Relaxed point defects in Lu2MgNi9 (R3m)

Each is one defect in a periodic cell, named by the atoms that it adds and removes. Nearby atoms may have rearranged, and its site needn't be the most stable one. Unless it was free, the lattice is the bulk crystal's, which may come from another functional.

One Lu vacancy (Lu7Mg4Ni36, net moment 12.9 μB), relaxed in r2SCAN:
47
Lattice="-4.8219 -2.7839 7.8691 0 5.5679 7.8691 -4.8219 2.7839 -7.8691" pbc="T T T"
Lu -4.822 2.784 -4.58
Mg -4.822 2.784 -1.26
Ni -7.208 1.406 -0.606
Ni -2.435 1.406 -0.606
Ni -4.822 5.54 -0.606
Ni -7.231 0 1.377
Ni -2.413 0 1.377
Ni -8.437 2.09 1.377
Ni -6.018 2.093 1.387
Ni -3.626 2.093 1.387
Ni -1.206 2.09 1.377
Ni -4.822 4.165 1.387
Ni -6.028 6.262 1.377
Ni -3.615 6.262 1.377
Ni -7.234 1.391 3.329
Ni -2.41 1.391 3.329
Ni -4.822 2.784 3.34
Ni -4.822 5.569 3.329
Lu -4.822 0.009 3.447
Lu -7.225 4.172 3.447
Lu -2.418 4.172 3.447
Ni -7.222 0.005 5.294
Ni -2.422 0.005 5.294
Ni -8.428 2.095 5.294
Ni -6.031 2.086 5.314
Ni -3.613 2.086 5.314
Ni -1.215 2.095 5.294
Ni -4.822 4.18 5.314
Ni -6.029 6.252 5.294
Ni -3.615 6.252 5.294
Mg -4.822 -0.278 6.782
Mg -7.473 4.315 6.782
Mg -2.17 4.315 6.782
Ni -4.822 2.784 7.254
Lu -7.214 1.403 7.82
Lu -2.43 1.403 7.82
Lu -4.822 5.546 7.82
Ni -4.822 1.376 9.241
Ni -6.041 3.488 9.241
Ni -3.603 3.488 9.241
Ni -4.822 -0.005 11.189
Ni -4.822 2.784 11.175
Ni -7.237 4.178 11.189
Ni -2.407 4.178 11.189
Ni -4.822 1.395 13.125
Ni -6.025 3.478 13.125
Ni -3.619 3.478 13.125

One Mg vacancy (Lu8Mg3Ni36, net moment 11.9 μB), relaxed in r2SCAN:
47
Lattice="-4.8219 -2.7839 7.8691 0 5.5679 7.8691 -4.8219 2.7839 -7.8691" pbc="T T T"
Lu -4.822 2.784 -7.843
Lu -4.822 2.784 -4.236
Ni -7.286 1.361 -0.586
Ni -2.358 1.361 -0.586
Ni -4.822 5.629 -0.586
Lu -4.822 0.19 -0.082
Lu -7.068 4.081 -0.082
Lu -2.576 4.081 -0.082
Ni -7.221 -0.012 1.407
Ni -2.423 -0.012 1.407
Ni -8.443 2.104 1.407
Ni -1.201 2.104 1.407
Ni -6.044 6.259 1.407
Ni -3.6 6.259 1.407
Ni -6.027 2.088 1.478
Ni -3.616 2.088 1.478
Ni -4.822 4.176 1.478
Lu -4.822 -0.001 3.439
Ni -7.269 1.371 3.365
Ni -2.375 1.371 3.365
Ni -4.822 2.784 3.386
Lu -7.234 4.176 3.439
Lu -2.41 4.176 3.439
Ni -4.822 5.61 3.365
Ni -7.196 -0.009 5.311
Ni -2.448 -0.009 5.311
Ni -8.428 2.124 5.311
Ni -6.039 2.081 5.329
Ni -3.605 2.081 5.329
Ni -1.216 2.124 5.311
Ni -4.822 4.189 5.329
Ni -6.053 6.237 5.311
Ni -3.59 6.237 5.311
Mg -4.822 0.025 6.69
Mg -7.211 4.163 6.69
Mg -2.433 4.163 6.69
Ni -4.822 2.784 7.277
Ni -4.822 1.383 9.228
Ni -6.036 3.485 9.228
Ni -3.608 3.485 9.228
Ni -4.822 0.011 11.21
Ni -4.822 2.784 11.184
Ni -7.224 4.171 11.21
Ni -2.42 4.171 11.21
Ni -4.822 1.407 13.18
Ni -6.014 3.472 13.18
Ni -3.63 3.472 13.18

One Ni vacancy (Lu8Mg4Ni35, net moment 10.9 μB), relaxed in r2SCAN:
47
Lattice="-4.8219 -2.7839 7.8691 0 5.5679 7.8691 -4.8219 2.7839 -7.8691" pbc="T T T"
Lu -4.822 2.784 -4.438
Mg -4.822 2.784 -1.237
Ni -7.225 1.397 -0.595
Ni -2.419 1.397 -0.595
Ni -4.822 5.558 -0.595
Ni -7.223 -0.012 1.388
Ni -2.421 -0.012 1.388
Ni -8.444 2.103 1.388
Ni -6.001 2.103 1.407
Ni -3.643 2.103 1.407
Ni -1.2 2.103 1.388
Ni -4.822 4.146 1.407
Ni -6.043 6.262 1.388
Ni -3.601 6.262 1.388
Ni -7.271 1.37 3.324
Ni -2.373 1.37 3.324
Ni -4.822 5.612 3.324
Lu -4.822 0.093 3.421
Lu -7.152 4.129 3.421
Lu -2.492 4.129 3.421
Ni -7.23 0.005 5.292
Ni -2.414 0.005 5.292
Ni -8.433 2.088 5.292
Ni -6.023 2.09 5.284
Ni -3.621 2.09 5.284
Ni -1.211 2.088 5.292
Ni -4.822 4.171 5.284
Ni -6.025 6.259 5.292
Ni -3.619 6.259 5.292
Mg -4.822 -0.006 6.629
Mg -7.238 4.179 6.629
Mg -2.405 4.179 6.629
Ni -4.822 2.784 7.24
Lu -7.225 1.396 7.823
Lu -2.419 1.396 7.823
Lu -4.822 5.559 7.823
Ni -4.822 1.387 9.247
Ni -6.032 3.483 9.247
Ni -3.612 3.483 9.247
Ni -4.822 0.029 11.2
Ni -4.822 2.784 11.202
Ni -7.208 4.161 11.2
Ni -2.436 4.161 11.2
Ni -4.822 1.398 13.175
Ni -6.022 3.477 13.175
Ni -3.622 3.477 13.175
Lu -4.822 2.784 15.714
